Relaxed crystal structures

RbNbO3 (R3m), no spin, relaxed in r2SCAN:
{"group": "R3m", "cell": {"a": 5.78, "c": 7.117}, "sites": [["Rb", "3a", 0, 0, 0], ["Nb", "3a", 0, 0, 0.5182], ["O", "9b", 0.1705, 0.8295, 0.316]]}
